Relaxed structures from a DFT study of one He atom in amorphous TiO2

They can include metastable forms, forms that only their symmetry keeps from distorting, and reference structures, such as a clean host or a free molecule. Many lattices were held, and may come from another functional. Learned potentials proposed many of the starting structures, and made any amorphous part.

A cell of the film with one added He (1 He, 72 O and 36 Ti atoms), relaxed in r2SCAN+rVV10:
109
Lattice="10.5859 0.2102 0.2485 0.2099 10.8415 0.0935 0.2492 0.0987 10.7873" pbc="T T T"
O 4.975 10.327 0.22
O 7.514 3.665 0.258
O 10.19 9.677 0.488
Ti 4.121 8.367 0.551
O 6.744 1.212 0.703
O 4.359 4.477 0.72
O 1.638 4.885 0.657
Ti 5.735 2.717 0.782
O 0.262 6.913 0.795
Ti 3.296 0.388 0.857
O 9.509 4.662 0.94
Ti 6.684 10.247 0.942
O 1.348 0.119 1.294
O 7.317 6.31 1.318
O 3.311 6.858 1.253
O 4.195 1.836 1.39
O 9.643 1.86 1.421
O 5.93 8.263 1.414
Ti 1.639 6.211 1.983
Ti 7.96 4.63 2.067
Ti 10.276 8.699 2.057
O 6.166 3.838 2.253
O 3.692 9.832 2.305
Ti 0.202 1.103 2.446
O 1.525 2.379 2.56
Ti 4.526 4.899 2.579
O 1.45 8.175 2.603
O 7.027 10.243 2.713
O 8.732 8.104 2.778
Ti 7.013 7.456 2.925
O 2.666 4.921 3.052
O 10.241 10.264 3.133
O 8.595 3.474 3.277
O 0.219 6.046 3.301
O 5.127 6.401 3.405
Ti 2.456 9.417 3.566
O 7.653 5.84 3.742
Ti 2.466 3.147 3.867
O 4.403 3.532 3.932
O 1.409 0.087 4.192
O 6.715 1.434 4.305
O 9.738 1.467 4.359
O 6.307 8.393 4.414
Ti 6.832 10.23 4.501
O 3.513 8.56 4.738
Ti 8.244 2.552 4.832
O 3.287 1.684 4.909
Ti 10.119 10.482 5.014
Ti 5.198 2.235 5.088
Ti 10.513 7.005 5.118
Ti 4.711 7.183 5.14
O 1.204 3.019 5.159
O 0.519 8.577 5.157
O 6.659 3.683 5.26
O 8.428 9.981 5.318
Ti 7.569 5.232 5.569
O 5.369 10.779 5.58
O 9.157 4.098 5.796
O 3.611 5.913 5.774
O 0.947 5.75 5.911
Ti 1.673 1.228 5.969
O 8.908 6.741 6.014
O 6.13 6.31 6.134
O 8.256 1.688 6.595
O 2.638 10.244 6.682
O 10.819 11.075 6.732
Ti 10.782 4.326 6.835
O 5.101 2.492 6.91
Ti 4.442 9.897 6.89
O 4.945 8.155 7.056
Ti 1.153 9.014 7.069
O 0.308 2.283 7.278
Ti 2.616 5.837 7.334
O 2.208 7.663 7.282
O 2.702 1.733 7.464
O 1.876 4.146 7.509
O 7.437 5.148 7.66
O 10.017 8.306 7.831
Ti 9.339 1.341 7.901
Ti 5.861 6.623 8.034
Ti 8.944 6.776 7.979
O 9.998 5.287 8.29
O 4.889 10.956 8.286
Ti 4.389 1.892 8.418
O 4.216 5.695 8.464
O 7.357 7.685 8.466
O 8.998 10.619 8.775
Ti 1.583 2.451 8.868
O 0.917 9.533 8.855
He 6.763 0.682 9.071
O 8.683 2.779 9.053
Ti 7.212 4.022 9.188
O 1.823 6.027 9.264
O 5.791 2.887 9.542
O 3.244 3.356 9.474
Ti 9.631 9.172 9.57
O 10.823 1.444 9.79
O 0.55 3.68 9.794
O 6.586 5.685 9.802
O 2.725 1.033 9.946
O 9.305 7.109 9.946
O 5.299 7.768 9.921
Ti 3.333 4.995 10.208
Ti 1.49 10.518 10.335
Ti 10.883 5.865 10.483
Ti 7.094 7.404 10.588
O 2.911 9.349 10.639
O 7.962 9.191 10.667
Ti 9.645 3.01 10.76

A cell of the film with one added He (1 He, 72 O and 36 Ti atoms), relaxed in r2SCAN+rVV10:
109
Lattice="10.5859 0.2102 0.2485 0.2099 10.8415 0.0935 0.2492 0.0987 10.7873" pbc="T T T"
O 4.962 10.299 0.223
O 7.53 3.659 0.26
Ti 4.151 8.366 0.529
O 10.184 9.632 0.539
O 6.751 1.209 0.609
O 1.657 4.911 0.649
O 4.356 4.458 0.662
O 0.31 6.929 0.742
Ti 5.735 2.738 0.759
Ti 3.301 0.387 0.878
Ti 6.68 10.272 0.934
O 9.524 4.659 0.964
O 1.357 0.077 1.333
O 7.278 6.278 1.301
O 3.412 6.799 1.313
O 4.221 1.842 1.352
O 5.923 8.255 1.411
O 9.694 1.864 1.458
Ti 1.7 6.29 1.948
Ti 7.937 4.612 2.052
Ti 10.279 8.632 2.123
O 6.115 3.869 2.221
O 3.751 9.941 2.379
Ti 0.234 1.069 2.479
Ti 4.461 4.96 2.511
O 1.583 8.262 2.476
O 1.611 2.316 2.552
O 8.604 8.199 2.652
O 6.906 10.341 2.72
Ti 6.977 7.436 2.905
O 2.581 4.965 3.061
O 8.472 3.397 3.246
O 10.272 10.219 3.177
He 10.642 4.334 3.414
O 5.146 6.375 3.41
O 10.718 6.697 3.474
Ti 2.475 9.453 3.558
O 7.709 5.841 3.722
Ti 2.46 3.152 3.869
O 4.363 3.603 3.889
O 1.407 0.113 4.24
O 6.652 1.444 4.38
O 9.71 1.466 4.356
O 6.297 8.378 4.397
Ti 6.786 10.219 4.505
O 3.471 8.479 4.692
O 3.32 1.722 4.923
Ti 8.211 2.545 4.854
Ti 10.097 10.503 5.048
Ti 5.184 2.354 5.069
Ti 4.71 7.185 5.137
O 1.185 2.949 5.156
O 6.647 3.731 5.245
Ti 10.537 7.064 5.185
O 0.531 8.612 5.19
O 8.407 9.985 5.302
Ti 7.597 5.267 5.546
O 5.335 10.661 5.612
O 9.156 4.094 5.767
O 0.976 5.656 5.794
O 3.649 5.875 5.772
Ti 1.687 1.217 5.978
O 8.918 6.762 6.031
O 6.16 6.329 6.132
O 8.251 1.687 6.617
O 2.669 10.197 6.72
Ti 10.787 4.3 6.832
O 10.813 11.065 6.773
O 5.083 2.565 6.895
Ti 4.481 9.9 6.996
O 4.91 8.131 7.076
Ti 1.165 9.027 7.096
O 2.13 7.598 7.247
O 0.317 2.263 7.299
Ti 2.629 5.799 7.303
O 2.719 1.687 7.482
O 1.891 4.117 7.483
O 7.467 5.149 7.654
Ti 9.325 1.328 7.933
O 9.984 8.333 7.853
Ti 5.867 6.605 8.026
Ti 8.944 6.785 8.001
O 4.822 0.166 8.247
O 10.038 5.304 8.264
Ti 4.438 1.925 8.407
O 4.222 5.661 8.45
O 7.343 7.683 8.466
O 8.935 10.65 8.849
Ti 1.585 2.396 8.878
O 0.905 9.522 8.886
O 8.72 2.802 9.058
Ti 7.244 4.027 9.173
O 1.839 5.995 9.241
O 5.822 2.894 9.509
O 3.25 3.304 9.466
Ti 9.608 9.179 9.603
O 10.805 1.419 9.819
O 0.569 3.658 9.803
O 6.588 5.676 9.788
O 5.282 7.751 9.909
O 2.691 0.989 9.97
O 9.287 7.094 9.957
Ti 3.327 4.96 10.159
Ti 1.471 10.485 10.384
Ti 10.912 5.85 10.489
Ti 7.102 7.394 10.588
O 7.944 9.172 10.671
O 2.909 9.309 10.672
Ti 9.665 3 10.783

A cell of the film with one added He (1 He, 72 O and 36 Ti atoms), relaxed in r2SCAN+rVV10:
109
Lattice="10.5859 0.2102 0.2485 0.2099 10.8415 0.0935 0.2492 0.0987 10.7873" pbc="T T T"
O 7.514 3.664 0.249
O 4.899 10.321 0.357
O 10.149 9.665 0.473
O 1.64 4.81 0.639
O 6.7 1.188 0.704
O 4.375 4.539 0.731
Ti 3.982 8.37 0.658
Ti 5.731 2.716 0.777
O 0.283 6.908 0.791
Ti 3.211 0.426 0.855
O 9.504 4.699 0.896
Ti 6.654 10.223 0.98
O 1.272 0.115 1.226
O 4.152 1.88 1.339
O 7.29 6.336 1.317
O 3.192 6.881 1.329
O 9.644 1.897 1.401
O 5.873 8.275 1.477
Ti 7.967 4.653 2.044
Ti 1.535 6.038 2.013
Ti 10.259 8.666 2.047
O 6.173 3.837 2.245
O 3.409 9.661 2.256
Ti 0.181 1.097 2.417
O 1.586 2.286 2.537
Ti 4.549 4.899 2.597
O 7.131 10.195 2.724
O 8.796 8.04 2.837
Ti 6.993 7.476 2.92
O 1.215 7.874 2.92
O 2.699 4.847 3.058
He 4.646 0.398 3.238
O 8.59 3.483 3.248
O 10.354 10.225 3.156
O 5.134 6.417 3.412
O 10.708 5.871 3.479
O 7.635 5.845 3.727
Ti 2.306 9.304 3.664
Ti 2.518 3.076 3.849
O 4.447 3.517 3.951
O 1.45 0.075 4.256
O 6.722 1.434 4.319
O 9.733 1.453 4.323
O 6.305 8.416 4.416
Ti 6.87 10.246 4.532
Ti 8.265 2.575 4.817
O 3.494 8.551 4.751
Ti 10.591 6.978 4.885
O 3.342 1.675 4.957
Ti 10.145 10.494 5.047
Ti 5.241 2.271 5.134
O 1.236 2.988 5.117
Ti 4.738 7.216 5.143
O 0.547 8.622 5.196
O 6.7 3.705 5.271
O 8.449 9.974 5.332
Ti 7.628 5.268 5.55
O 1.012 5.774 5.732
O 5.44 10.75 5.689
O 9.19 4.095 5.763
O 3.672 5.93 5.781
O 9.024 6.752 5.918
Ti 1.712 1.224 5.994
O 6.191 6.356 6.123
Ti 0.257 4.168 6.488
O 8.281 1.706 6.577
O 2.679 10.23 6.756
O 10.828 11.106 6.753
O 5.124 2.542 6.948
Ti 4.497 9.932 7.007
O 4.947 8.168 7.09
Ti 1.146 9.024 7.056
O 0.336 2.327 7.251
Ti 2.674 5.853 7.335
O 2.145 7.635 7.297
O 1.92 4.181 7.447
O 2.732 1.727 7.489
O 7.5 5.193 7.652
O 9.909 8.442 7.769
Ti 9.342 1.383 7.903
Ti 8.983 6.837 7.91
Ti 5.893 6.632 8.013
O 10.1 5.391 8.157
O 5.011 11.002 8.391
Ti 4.427 1.925 8.459
O 4.256 5.692 8.451
O 7.359 7.7 8.503
Ti 1.581 2.484 8.837
O 0.819 9.562 8.827
O 8.881 10.741 8.855
O 8.712 2.861 9.016
Ti 7.218 4.052 9.177
O 1.884 6.037 9.284
O 0.242 1.275 9.516
O 5.81 2.891 9.549
O 3.247 3.364 9.469
Ti 9.549 9.234 9.538
O 0.529 3.735 9.716
O 6.58 5.689 9.789
O 9.419 7.133 9.869
O 2.728 1.032 9.959
O 5.237 7.76 10.001
Ti 3.343 5.002 10.212
Ti 1.448 10.504 10.303
Ti 10.885 5.914 10.423
Ti 6.973 7.428 10.598
O 2.838 9.31 10.572
Ti 9.653 3.054 10.733
O 7.912 9.162 10.692

A cell of the film with one added He (1 He, 72 O and 36 Ti atoms), relaxed in r2SCAN+rVV10:
109
Lattice="10.5859 0.2102 0.2485 0.2099 10.8415 0.0935 0.2492 0.0987 10.7873" pbc="T T T"
O 7.51 3.679 0.231
Ti 4.086 8.372 0.51
O 10.166 9.679 0.469
O 6.747 1.208 0.621
O 4.365 4.473 0.725
O 1.623 4.874 0.658
Ti 3.281 0.398 0.829
Ti 5.74 2.718 0.756
O 0.233 6.904 0.801
O 9.497 4.676 0.92
Ti 6.656 10.26 0.902
O 3.262 6.855 1.17
O 1.329 0.137 1.271
O 7.306 6.315 1.299
O 4.206 1.83 1.366
O 9.619 1.876 1.411
O 5.893 8.253 1.385
Ti 1.62 6.203 1.975
Ti 10.261 8.704 2.037
Ti 7.956 4.641 2.05
O 6.186 3.82 2.236
O 3.662 9.833 2.263
Ti 0.181 1.117 2.428
O 1.51 2.388 2.547
Ti 4.539 4.875 2.584
O 1.436 8.169 2.594
O 6.994 10.258 2.675
O 8.714 8.117 2.763
Ti 6.994 7.462 2.897
O 2.675 4.92 3.043
O 10.243 10.272 3.118
O 8.618 3.511 3.272
O 0.217 6.035 3.313
O 5.094 6.412 3.388
Ti 2.432 9.439 3.54
O 7.625 5.853 3.726
Ti 2.466 3.142 3.847
O 4.412 3.488 3.887
O 1.397 0.102 4.19
O 6.735 1.439 4.271
O 9.729 1.481 4.34
O 6.3 8.407 4.387
Ti 6.831 10.237 4.467
O 3.514 8.644 4.726
Ti 8.256 2.588 4.822
O 3.284 1.673 4.896
Ti 10.112 10.499 4.997
Ti 5.227 2.194 5.071
Ti 10.494 7.02 5.114
Ti 4.686 7.231 5.111
O 1.223 3.055 5.163
O 6.65 3.688 5.237
O 0.511 8.591 5.152
O 8.423 9.986 5.288
Ti 7.541 5.254 5.558
O 5.38 10.805 5.558
O 9.141 4.123 5.799
O 3.517 6.069 5.771
O 0.906 5.785 5.946
Ti 1.688 1.245 5.967
O 8.877 6.764 5.997
O 6.074 6.299 6.111
He 3.624 3.838 6.172
O 8.26 1.708 6.572
O 2.631 10.282 6.708
O 10.796 11.092 6.718
O 5.22 2.387 6.907
Ti 10.772 4.334 6.851
Ti 4.448 9.928 6.882
O 4.947 8.194 7.033
Ti 1.122 9.062 7.058
O 0.326 2.283 7.27
O 2.177 7.722 7.345
O 2.745 1.791 7.448
Ti 2.564 5.906 7.368
O 1.822 4.194 7.555
O 7.415 5.175 7.64
O 9.967 8.36 7.813
Ti 9.318 1.353 7.892
Ti 5.834 6.637 8.014
Ti 8.921 6.803 7.965
O 9.966 5.313 8.308
O 4.95 10.947 8.296
Ti 4.432 1.881 8.406
O 4.187 5.722 8.436
O 7.335 7.698 8.455
O 0.839 9.608 8.824
O 8.88 10.689 8.807
Ti 1.602 2.483 8.863
O 8.693 2.818 9.018
Ti 7.211 4.037 9.165
O 1.808 6.066 9.285
O 5.803 2.885 9.519
O 3.254 3.39 9.478
Ti 9.575 9.22 9.541
O 10.815 1.48 9.792
O 0.548 3.699 9.789
O 6.557 5.692 9.782
O 2.717 1.051 9.921
O 9.29 7.142 9.93
O 5.271 7.78 9.885
Ti 3.321 5.023 10.232
Ti 1.463 10.541 10.321
Ti 10.846 5.882 10.463
Ti 7.065 7.409 10.571
O 2.876 9.364 10.593
Ti 9.644 3.018 10.736
O 7.933 9.186 10.66
O 5.197 10.427 10.974

A cell of the film with one added He (1 He, 72 O and 36 Ti atoms), relaxed in r2SCAN+rVV10:
109
Lattice="10.5859 0.2102 0.2485 0.2099 10.8415 0.0935 0.2492 0.0987 10.7873" pbc="T T T"
O 4.957 10.303 0.215
O 7.518 3.648 0.261
O 10.175 9.665 0.485
O 6.747 1.189 0.64
Ti 4.104 8.347 0.551
O 4.377 4.456 0.723
O 1.631 4.857 0.65
Ti 5.744 2.704 0.78
O 0.255 6.894 0.782
Ti 3.29 0.378 0.855
O 9.51 4.651 0.927
Ti 6.667 10.241 0.929
O 3.291 6.832 1.242
O 1.339 0.095 1.294
O 7.312 6.287 1.324
O 4.209 1.815 1.39
O 9.633 1.847 1.427
O 5.914 8.236 1.419
Ti 1.612 6.181 1.96
Ti 10.269 8.685 2.049
Ti 7.967 4.613 2.065
O 6.175 3.806 2.259
O 3.685 9.814 2.292
Ti 0.187 1.079 2.447
O 1.526 2.339 2.563
Ti 4.526 4.874 2.591
O 1.436 8.173 2.59
O 6.989 10.258 2.705
O 8.713 8.103 2.765
Ti 7.007 7.437 2.924
O 2.665 4.861 3.018
O 10.23 10.25 3.136
O 8.614 3.476 3.286
O 5.102 6.386 3.426
O 10.769 6.229 3.531
Ti 2.458 9.41 3.562
O 7.647 5.83 3.747
Ti 2.465 3.111 3.866
O 4.405 3.514 3.944
O 6.724 1.433 4.308
He 2.243 6.752 4.311
O 1.62 10.903 4.303
O 9.738 1.452 4.365
O 6.311 8.387 4.412
Ti 6.827 10.23 4.495
O 3.55 8.598 4.742
Ti 8.252 2.548 4.838
O 3.292 1.659 4.915
Ti 10.116 10.463 5.018
Ti 5.204 2.224 5.093
Ti 10.515 6.971 5.114
O 1.209 2.998 5.167
Ti 4.734 7.208 5.159
O 0.509 8.553 5.162
O 6.669 3.682 5.262
O 8.421 9.975 5.313
Ti 7.573 5.23 5.575
O 5.38 10.785 5.593
O 9.164 4.092 5.815
O 3.662 5.916 5.832
O 0.941 5.707 5.917
Ti 1.685 1.21 5.986
O 8.919 6.732 6.016
O 6.159 6.336 6.147
O 8.255 1.684 6.598
O 2.653 10.224 6.724
O 10.81 11.056 6.74
O 5.103 2.519 6.904
Ti 10.785 4.301 6.857
Ti 4.471 9.921 6.929
O 4.946 8.174 7.077
Ti 1.147 9.009 7.068
O 0.324 2.254 7.287
O 2.169 7.633 7.279
Ti 2.621 5.818 7.352
O 2.724 1.711 7.473
O 1.886 4.123 7.52
O 7.45 5.148 7.665
O 9.974 8.336 7.828
Ti 9.325 1.326 7.91
Ti 5.86 6.618 8.048
Ti 8.94 6.78 7.986
O 10.02 5.303 8.322
O 4.997 10.984 8.31
Ti 4.428 1.907 8.421
O 4.224 5.685 8.488
O 7.353 7.682 8.48
O 0.875 9.541 8.847
O 8.9 10.658 8.825
Ti 1.6 2.428 8.875
O 8.706 2.795 9.041
Ti 7.228 4.017 9.187
O 1.837 6.014 9.273
O 5.815 2.87 9.53
O 3.26 3.337 9.486
Ti 9.593 9.19 9.56
O 10.823 1.433 9.803
O 0.562 3.661 9.792
O 6.591 5.673 9.806
O 2.722 1.01 9.95
O 9.303 7.113 9.944
O 5.291 7.751 9.924
Ti 3.342 4.981 10.222
Ti 1.481 10.498 10.34
Ti 10.871 5.848 10.448
Ti 7.085 7.39 10.6
O 2.894 9.32 10.624
O 7.949 9.165 10.685
Ti 9.655 2.994 10.758

A cell of the film with one added He (1 He, 72 O and 36 Ti atoms), relaxed in r2SCAN+rVV10:
109
Lattice="10.5975 0.0879 -0.1229 0.0894 10.5452 -0.0913 -0.128 -0.0892 11.1248" pbc="T T T"
O 9.909 7.166 -0.069
Ti 2.955 2.253 0.02
O 5.239 6.21 -0.04
Ti 10.582 8.784 -0.012
O 8.816 9.54 0.026
Ti 6.627 4.935 0.09
O 10.501 4.635 0.45
O 7.163 1.046 0.641
O 3.643 4.042 0.664
O 1.35 2.364 0.886
O 4.005 8.552 0.94
Ti 10.341 1.409 0.961
O 4.374 1.672 1.075
O 0.76 10.292 1.13
O 6.813 3.498 1.24
O 6.625 8.255 1.218
Ti 2.67 6.982 1.532
O 1.133 8.018 1.54
Ti 7.772 9.867 1.474
Ti 5.911 1.848 1.922
O 7.198 5.793 2.032
Ti 0.638 4.02 2.132
O 1.946 5.382 2.138
O 9.087 0.428 2.251
O 9.894 2.723 2.272
He 9.713 6.876 2.359
O 5.998 10.562 2.417
O 4.184 6.158 2.516
Ti 4.485 9.429 2.48
Ti 1.442 9.566 2.796
O 2.987 0.089 2.854
Ti 3.558 4.412 2.938
O 5.133 3.419 3.044
O 8.225 8.82 3.029
Ti 6.845 4.292 3.143
Ti 6.978 7.32 3.134
O 2.952 8.235 3.125
O 2.189 3.083 3.207
O 7.339 2.25 3.4
O 10.528 4.959 3.494
Ti 9.004 1.641 3.634
O 5.377 8.204 3.672
O 0.782 0.66 3.811
O 0.421 8.771 4.131
Ti 2.385 1.532 4.168
O 6.053 5.766 4.301
Ti 3.966 6.922 4.313
O 8.092 4.429 4.502
O 8.114 7.126 4.632
O 3.529 4.972 4.67
O 4.096 1.331 4.84
Ti 9.194 8.668 4.803
O 8.921 0.255 5.017
O 9.958 2.661 5.013
O 2.22 6.874 4.998
Ti 9.988 4.478 5.095
O 6.274 10.158 5.368
O 3.133 9.47 5.529
Ti 1.585 8.527 5.788
O 1.735 1.905 5.907
Ti 7.193 5.589 5.885
O 10.344 7.634 5.931
Ti 4.573 0.142 6.101
O 4.329 6.803 6.223
Ti 0.012 1.081 6.352
O 0.904 4.962 6.397
O 9.025 5.427 6.496
Ti 2.81 5.558 6.503
O 8.344 9.024 6.47
Ti 7.528 0.263 6.551
O 0.643 9.988 6.574
O 6.095 1.509 6.97
O 3.306 3.826 7.003
O 6.5 4.289 6.993
O 6.67 7.075 6.965
O 8.945 1.483 7.192
Ti 10.464 6.393 7.275
O 1.822 7.345 7.372
O 4.912 9.303 7.537
O 3.494 0.918 7.66
Ti 2.427 2.397 7.663
Ti 4.883 7.496 7.887
O 0.626 1.91 8.077
Ti 7.72 8.191 8.078
Ti 6.1 2.949 8.187
O 9.125 7.214 8.443
O 7.535 10.134 8.449
O 3.604 5.975 8.479
Ti 9.52 2.359 8.793
O 9.667 4.081 8.831
O 7.527 2.375 9.145
O 0.693 5.955 9.109
Ti 4.157 10.357 9.143
Ti 2.071 7.299 9.286
O 6.279 7.631 9.257
O 5.246 1.425 9.376
O 3.754 8.343 9.42
O 2.774 3.228 9.51
O 5.44 4.069 9.719
O 0.948 8.633 9.792
Ti 6.803 0.669 9.949
O 2.748 0.549 10.207
Ti 3.724 4.79 10.174
Ti 9.769 5.486 10.18
O 9.622 1.459 10.411
O 7.91 5.319 10.355
O 5.586 9.851 10.361
O 2.561 6.317 10.861
Ti 5.355 7.993 10.907

A cell of the film with one added He (1 He, 72 O and 36 Ti atoms), relaxed in r2SCAN+rVV10:
109
Lattice="10.5975 0.0879 -0.1229 0.0894 10.5452 -0.0913 -0.128 -0.0892 11.1248" pbc="T T T"
Ti 2.96 2.24 0.024
O 5.247 6.208 -0.04
O 9.874 7.13 0.013
Ti 10.583 8.739 0.044
O 8.834 9.541 0.019
Ti 6.628 4.929 0.084
O 10.532 4.608 0.41
O 7.16 1.04 0.631
O 3.651 4.029 0.67
O 1.37 2.345 0.905
O 4.007 8.548 0.942
Ti 10.353 1.412 0.963
O 4.377 1.652 1.079
O 0.752 10.272 1.147
O 6.809 3.495 1.241
O 6.631 8.258 1.212
Ti 2.679 6.981 1.545
Ti 7.787 9.863 1.462
O 1.124 7.99 1.593
Ti 5.916 1.84 1.92
O 7.212 5.789 2.031
Ti 0.619 4.045 2.128
O 1.953 5.376 2.14
O 9.081 0.442 2.246
O 9.898 2.731 2.266
O 6.015 10.558 2.424
O 4.186 6.153 2.519
Ti 4.494 9.431 2.479
Ti 1.45 9.568 2.808
O 2.991 0.091 2.86
Ti 3.551 4.407 2.943
O 5.127 3.415 3.044
O 8.281 8.788 2.993
Ti 6.836 4.29 3.141
Ti 7.001 7.32 3.12
O 2.972 8.239 3.131
O 2.165 3.1 3.225
O 7.335 2.257 3.399
O 10.46 5.034 3.44
Ti 9.002 1.65 3.629
O 5.396 8.201 3.66
O 0.781 0.662 3.819
O 0.432 8.768 4.143
Ti 2.382 1.54 4.169
O 6.051 5.771 4.298
Ti 3.986 6.921 4.315
O 8.077 4.429 4.507
O 8.115 7.135 4.636
O 3.536 4.97 4.675
O 4.093 1.337 4.842
Ti 9.208 8.668 4.801
O 8.92 0.264 5.005
O 9.97 2.691 4.988
O 2.235 6.879 4.998
Ti 9.979 4.511 5.059
O 6.273 10.156 5.369
O 3.14 9.469 5.529
Ti 1.594 8.527 5.797
O 1.736 1.918 5.904
Ti 7.187 5.592 5.881
O 10.347 7.641 5.943
Ti 4.569 0.146 6.101
O 4.338 6.796 6.229
Ti 0.008 1.1 6.328
O 0.9 4.973 6.372
Ti 7.524 0.269 6.547
O 9.026 5.434 6.481
Ti 2.814 5.559 6.5
O 8.361 9.038 6.474
O 0.654 10.009 6.54
O 6.082 1.514 6.965
O 3.297 3.827 7.008
O 6.494 4.298 6.994
O 6.679 7.084 6.964
O 8.938 1.499 7.174
Ti 10.465 6.386 7.275
O 1.824 7.345 7.38
O 4.899 9.299 7.535
O 3.482 0.912 7.658
Ti 2.419 2.396 7.667
Ti 4.887 7.496 7.891
O 0.616 1.918 8.068
Ti 7.726 8.193 8.075
Ti 6.092 2.951 8.18
O 7.499 10.137 8.434
O 3.608 5.967 8.484
O 9.133 7.215 8.461
He 10.027 10.096 8.607
Ti 9.511 2.379 8.784
O 9.648 4.098 8.805
O 7.517 2.37 9.136
O 0.693 5.943 9.113
Ti 4.146 10.351 9.14
Ti 2.087 7.272 9.298
O 6.287 7.636 9.258
O 5.227 1.429 9.373
O 3.76 8.332 9.423
O 2.77 3.222 9.515
O 5.44 4.065 9.718
Ti 6.782 0.671 9.941
O 0.985 8.581 9.879
O 2.737 0.538 10.205
Ti 3.723 4.776 10.181
Ti 9.767 5.496 10.178
O 7.91 5.303 10.346
O 9.628 1.514 10.425
O 5.574 9.852 10.36
O 2.57 6.299 10.875
Ti 5.356 7.989 10.905

A cell of the film with one added He (1 He, 72 O and 36 Ti atoms), relaxed in r2SCAN+rVV10:
109
Lattice="10.5975 0.0879 -0.1229 0.0894 10.5452 -0.0913 -0.128 -0.0892 11.1248" pbc="T T T"
Ti 2.972 2.242 0.005
O 5.252 6.208 -0.047
O 9.873 7.133 0.044
Ti 10.557 8.752 0.027
O 8.798 9.527 0.022
Ti 6.633 4.928 0.085
O 10.523 4.617 0.434
O 7.176 1.045 0.654
O 3.657 4.036 0.655
O 1.347 2.34 0.821
Ti 10.356 1.393 0.944
O 3.996 8.54 0.938
O 4.392 1.666 1.073
O 0.753 10.263 1.131
O 6.824 3.496 1.239
O 6.593 8.264 1.247
Ti 2.679 6.967 1.539
Ti 7.776 9.859 1.484
O 1.133 7.994 1.569
Ti 5.921 1.84 1.929
O 7.231 5.786 2.033
Ti 0.638 4.025 2.118
O 9.091 0.424 2.249
O 1.957 5.368 2.159
O 9.931 2.708 2.265
O 6.013 10.559 2.436
O 4.206 6.147 2.492
Ti 4.522 9.389 2.48
O 3.012 0.054 2.849
Ti 1.455 9.544 2.796
Ti 3.584 4.392 2.91
O 5.166 3.409 3.048
O 8.279 8.779 3.001
O 2.26 3.006 3.088
Ti 6.866 4.281 3.141
Ti 7.001 7.304 3.13
O 2.972 8.208 3.138
O 7.378 2.257 3.396
O 10.47 4.991 3.456
Ti 9.039 1.638 3.63
O 5.396 8.183 3.686
O 0.797 0.651 3.78
Ti 2.426 1.488 4.123
O 0.444 8.768 4.146
O 6.063 5.758 4.293
Ti 3.98 6.887 4.305
O 8.088 4.421 4.533
O 3.537 4.968 4.633
O 8.121 7.122 4.641
O 4.134 1.331 4.816
Ti 9.209 8.655 4.808
He 1.571 3.821 4.923
O 8.948 0.257 5.017
O 9.989 2.688 5.01
O 2.233 6.867 5.034
Ti 9.961 4.511 5.083
O 6.294 10.159 5.367
O 3.133 9.495 5.532
Ti 1.602 8.544 5.8
O 1.774 1.811 5.898
Ti 7.178 5.591 5.9
O 10.349 7.64 5.94
Ti 4.598 0.158 6.098
O 4.345 6.789 6.225
Ti 0.027 1.075 6.345
Ti 7.551 0.266 6.549
O 0.863 5.031 6.485
O 9.003 5.447 6.513
Ti 2.8 5.6 6.541
O 8.352 9.026 6.472
O 0.636 9.981 6.594
O 6.11 1.507 6.97
O 3.253 3.841 6.97
O 6.483 4.292 7.002
O 6.673 7.085 6.97
O 8.956 1.496 7.188
Ti 10.442 6.416 7.302
O 1.835 7.391 7.403
O 4.92 9.301 7.534
Ti 2.434 2.387 7.641
O 3.54 0.933 7.664
Ti 4.889 7.498 7.886
O 0.639 1.923 8.063
Ti 7.719 8.204 8.09
Ti 6.113 2.942 8.196
O 7.549 10.14 8.449
O 3.595 5.972 8.473
O 9.109 7.228 8.508
Ti 9.534 2.366 8.792
O 9.677 4.086 8.846
O 7.543 2.38 9.147
O 0.682 5.984 9.142
Ti 4.19 10.36 9.14
Ti 2.069 7.315 9.308
O 6.28 7.631 9.259
O 5.276 1.422 9.389
O 3.768 8.342 9.432
O 2.801 3.218 9.496
O 5.447 4.066 9.715
O 0.931 8.621 9.839
Ti 6.838 0.67 9.963
O 2.77 0.537 10.196
Ti 3.73 4.784 10.169
Ti 9.767 5.506 10.193
O 7.911 5.311 10.346
O 9.606 1.436 10.4
O 5.611 9.848 10.366
O 2.571 6.309 10.868
Ti 5.348 7.992 10.905
